Relaxed crystal structures

Sc7Rh2Te2 (Imm2), relaxed in r2SCAN+rVV10:
{"group": "Imm2", "cell": {"a": 3.723, "b": 14.546, "c": 8.852}, "sites": [["Sc", "2a", 0, 0, 0], ["Sc", "4d", 0, 0.1319, 0.4139], ["Sc", "4d", 0, 0.3159, 0.629], ["Sc", "4d", 0, 0.3532, 0.2653], ["Rh", "4d", 0, 0.2368, 0.9381], ["Te", "2a", 0, 0, 0.6632], ["Te", "2b", 0, 0.5, 0.7634]]}
